Relaxed structures: SrAgO2

A uniaxial stress strained SrAgO2 along [001]. Positive strain is tensile. Indices refer to the conventional cell of the ordered crystal (P4/mmm). The atoms and the rest of the lattice relaxed, so that the only stress is the imposed one.

SrAgO2 (P4/mmm), relaxed in r2SCAN+D4 (our DFT code):
{"group": "P4/mmm", "cell": {"a": 4.19, "c": 3.34}, "sites": [["Ag", "1c", 0.5, 0.5, 0], ["O", "2f", 0, 0.5, 0], ["Sr", "1b", 0, 0, 0.5]]}

SrAgO2 (P4/mmm), relaxed in HISS (our DFT code):
{"group": "P4/mmm", "cell": {"a": 4.176, "c": 3.358}, "sites": [["Ag", "1c", 0.5, 0.5, 0], ["O", "2f", 0, 0.5, 0], ["Sr", "1b", 0, 0, 0.5]]}

SrAgO2 (P4/mmm), relaxed in LDA (SIESTA):
{"group": "P4/mmm", "cell": {"a": 4.146, "c": 3.291}, "sites": [["Ag", "1c", 0.5, 0.5, 0], ["O", "2f", 0, 0.5, 0], ["Sr", "1b", 0, 0, 0.5]]}

SrAgO2 (P4/mmm), -0.8% uniaxial strain along [001], relaxed in r2SCAN (our DFT code):
{"group": "P4/mmm", "cell": {"a": 4.201, "c": 3.333}, "sites": [["Ag", "1c", 0.5, 0.5, 0], ["O", "2f", 0, 0.5, 0], ["Sr", "1b", 0, 0, 0.5]]}

SrAgO2 (P4/mmm), -0.8% uniaxial strain along [001], relaxed in PBEsol (our DFT code):
{"group": "P4/mmm", "cell": {"a": 4.17, "c": 3.313}, "sites": [["Ag", "1c", 0.5, 0.5, 0], ["O", "2f", 0, 0.5, 0], ["Sr", "1b", 0, 0, 0.5]]}

SrAgO2 (P4/mmm), -0.8% uniaxial strain along [001], relaxed in BEEF-vdW (VASP):
{"group": "P4/mmm", "cell": {"a": 4.279, "c": 3.4}, "sites": [["Ag", "1c", 0.5, 0.5, 0], ["O", "2f", 0, 0.5, 0], ["Sr", "1b", 0, 0, 0.5]]}

SrAgO2 (P4/mmm), -0.8% uniaxial strain along [001], relaxed in r2SCAN+D4 (our DFT code):
{"group": "P4/mmm", "cell": {"a": 4.192, "c": 3.313}, "sites": [["Ag", "1c", 0.5, 0.5, 0], ["O", "2f", 0, 0.5, 0], ["Sr", "1b", 0, 0, 0.5]]}

SrAgO2 (P4/mmm), -0.8% uniaxial strain along [001], relaxed in HSE06 (our DFT code):
{"group": "P4/mmm", "cell": {"a": 4.196, "c": 3.352}, "sites": [["Ag", "1c", 0.5, 0.5, 0], ["O", "2f", 0, 0.5, 0], ["Sr", "1b", 0, 0, 0.5]]}

SrAgO2 (P4/mmm), -0.8% uniaxial strain along [001], relaxed in HISS (our DFT code):
{"group": "P4/mmm", "cell": {"a": 4.178, "c": 3.332}, "sites": [["Ag", "1c", 0.5, 0.5, 0], ["O", "2f", 0, 0.5, 0], ["Sr", "1b", 0, 0, 0.5]]}

SrAgO2 (P4/mmm), -0.8% uniaxial strain along [001], relaxed in LDA (SIESTA):
{"group": "P4/mmm", "cell": {"a": 4.148, "c": 3.265}, "sites": [["Ag", "1c", 0.5, 0.5, 0], ["O", "2f", 0, 0.5, 0], ["Sr", "1b", 0, 0, 0.5]]}

SrAgO2 (P4/mmm), +0.8% uniaxial strain along [001], relaxed in r2SCAN (our DFT code):
{"group": "P4/mmm", "cell": {"a": 4.196, "c": 3.387}, "sites": [["Ag", "1c", 0.5, 0.5, 0], ["O", "2f", 0, 0.5, 0], ["Sr", "1b", 0, 0, 0.5]]}

SrAgO2 (P4/mmm), +0.8% uniaxial strain along [001], relaxed in PBEsol (our DFT code):
{"group": "P4/mmm", "cell": {"a": 4.165, "c": 3.367}, "sites": [["Ag", "1c", 0.5, 0.5, 0], ["O", "2f", 0, 0.5, 0], ["Sr", "1b", 0, 0, 0.5]]}

SrAgO2 (P4/mmm), +0.8% uniaxial strain along [001], relaxed in BEEF-vdW (VASP):
{"group": "P4/mmm", "cell": {"a": 4.275, "c": 3.455}, "sites": [["Ag", "1c", 0.5, 0.5, 0], ["O", "2f", 0, 0.5, 0], ["Sr", "1b", 0, 0, 0.5]]}

SrAgO2 (P4/mmm), +0.8% uniaxial strain along [001], relaxed in r2SCAN+D4 (our DFT code):
{"group": "P4/mmm", "cell": {"a": 4.187, "c": 3.366}, "sites": [["Ag", "1c", 0.5, 0.5, 0], ["O", "2f", 0, 0.5, 0], ["Sr", "1b", 0, 0, 0.5]]}

SrAgO2 (P4/mmm), +0.8% uniaxial strain along [001], relaxed in HSE06 (our DFT code):
{"group": "P4/mmm", "cell": {"a": 4.191, "c": 3.406}, "sites": [["Ag", "1c", 0.5, 0.5, 0], ["O", "2f", 0, 0.5, 0], ["Sr", "1b", 0, 0, 0.5]]}

SrAgO2 (P4/mmm), +0.8% uniaxial strain along [001], relaxed in HISS (our DFT code):
{"group": "P4/mmm", "cell": {"a": 4.174, "c": 3.385}, "sites": [["Ag", "1c", 0.5, 0.5, 0], ["O", "2f", 0, 0.5, 0], ["Sr", "1b", 0, 0, 0.5]]}

SrAgO2 (P4/mmm), +0.8% uniaxial strain along [001], relaxed in LDA (SIESTA):
{"group": "P4/mmm", "cell": {"a": 4.143, "c": 3.318}, "sites": [["Ag", "1c", 0.5, 0.5, 0], ["O", "2f", 0, 0.5, 0], ["Sr", "1b", 0, 0, 0.5]]}

SrAgO2 (P4/mmm), +1.6% uniaxial strain along [001], relaxed in r2SCAN (our DFT code):
{"group": "P4/mmm", "cell": {"a": 4.194, "c": 3.413}, "sites": [["Ag", "1c", 0.5, 0.5, 0], ["O", "2f", 0, 0.5, 0], ["Sr", "1b", 0, 0, 0.5]]}

SrAgO2 (P4/mmm), +1.6% uniaxial strain along [001], relaxed in PBEsol (our DFT code):
{"group": "P4/mmm", "cell": {"a": 4.163, "c": 3.394}, "sites": [["Ag", "1c", 0.5, 0.5, 0], ["O", "2f", 0, 0.5, 0], ["Sr", "1b", 0, 0, 0.5]]}

SrAgO2 (P4/mmm), +1.6% uniaxial strain along [001], relaxed in BEEF-vdW (VASP):
{"group": "P4/mmm", "cell": {"a": 4.273, "c": 3.482}, "sites": [["Ag", "1c", 0.5, 0.5, 0], ["O", "2f", 0, 0.5, 0], ["Sr", "1b", 0, 0, 0.5]]}

SrAgO2 (P4/mmm), +1.6% uniaxial strain along [001], relaxed in r2SCAN+D4 (our DFT code):
{"group": "P4/mmm", "cell": {"a": 4.185, "c": 3.393}, "sites": [["Ag", "1c", 0.5, 0.5, 0], ["O", "2f", 0, 0.5, 0], ["Sr", "1b", 0, 0, 0.5]]}

SrAgO2 (P4/mmm), +1.6% uniaxial strain along [001], relaxed in HSE06 (our DFT code):
{"group": "P4/mmm", "cell": {"a": 4.189, "c": 3.433}, "sites": [["Ag", "1c", 0.5, 0.5, 0], ["O", "2f", 0, 0.5, 0], ["Sr", "1b", 0, 0, 0.5]]}

SrAgO2 (P4/mmm), +1.6% uniaxial strain along [001], relaxed in HISS (our DFT code):
{"group": "P4/mmm", "cell": {"a": 4.172, "c": 3.412}, "sites": [["Ag", "1c", 0.5, 0.5, 0], ["O", "2f", 0, 0.5, 0], ["Sr", "1b", 0, 0, 0.5]]}

SrAgO2 (P4/mmm), +1.6% uniaxial strain along [001], relaxed in LDA (SIESTA):
{"group": "P4/mmm", "cell": {"a": 4.141, "c": 3.344}, "sites": [["Ag", "1c", 0.5, 0.5, 0], ["O", "2f", 0, 0.5, 0], ["Sr", "1b", 0, 0, 0.5]]}

SrAgO2 (P4/mmm), +1.6% uniaxial strain along [001], other dimensions held, relaxed in r2SCAN (our DFT code):
{"group": "P4/mmm", "cell": {"a": 4.199, "c": 3.413}, "sites": [["Ag", "1c", 0.5, 0.5, 0], ["O", "2f", 0, 0.5, 0], ["Sr", "1b", 0, 0, 0.5]]}

SrAgO2 (P4/mmm), +1.6% uniaxial strain along [001], other dimensions held, relaxed in PBEsol (our DFT code):
{"group": "P4/mmm", "cell": {"a": 4.167, "c": 3.394}, "sites": [["Ag", "1c", 0.5, 0.5, 0], ["O", "2f", 0, 0.5, 0], ["Sr", "1b", 0, 0, 0.5]]}

SrAgO2 (P4/mmm), +1.6% uniaxial strain along [001], other dimensions held, relaxed in BEEF-vdW (VASP):
{"group": "P4/mmm", "cell": {"a": 4.277, "c": 3.482}, "sites": [["Ag", "1c", 0.5, 0.5, 0], ["O", "2f", 0, 0.5, 0], ["Sr", "1b", 0, 0, 0.5]]}

SrAgO2 (P4/mmm), +1.6% uniaxial strain along [001], other dimensions held, relaxed in r2SCAN+D4 (our DFT code):
{"group": "P4/mmm", "cell": {"a": 4.19, "c": 3.393}, "sites": [["Ag", "1c", 0.5, 0.5, 0], ["O", "2f", 0, 0.5, 0], ["Sr", "1b", 0, 0, 0.5]]}

SrAgO2 (P4/mmm), +1.6% uniaxial strain along [001], other dimensions held, relaxed in HSE06 (our DFT code):
{"group": "P4/mmm", "cell": {"a": 4.193, "c": 3.433}, "sites": [["Ag", "1c", 0.5, 0.5, 0], ["O", "2f", 0, 0.5, 0], ["Sr", "1b", 0, 0, 0.5]]}

SrAgO2 (P4/mmm), +1.6% uniaxial strain along [001], other dimensions held, relaxed in HISS (our DFT code):
{"group": "P4/mmm", "cell": {"a": 4.176, "c": 3.412}, "sites": [["Ag", "1c", 0.5, 0.5, 0], ["O", "2f", 0, 0.5, 0], ["Sr", "1b", 0, 0, 0.5]]}

SrAgO2 (P4/mmm), +1.6% uniaxial strain along [001], other dimensions held, relaxed in LDA (SIESTA):
{"group": "P4/mmm", "cell": {"a": 4.146, "c": 3.344}, "sites": [["Ag", "1c", 0.5, 0.5, 0], ["O", "2f", 0, 0.5, 0], ["Sr", "1b", 0, 0, 0.5]]}
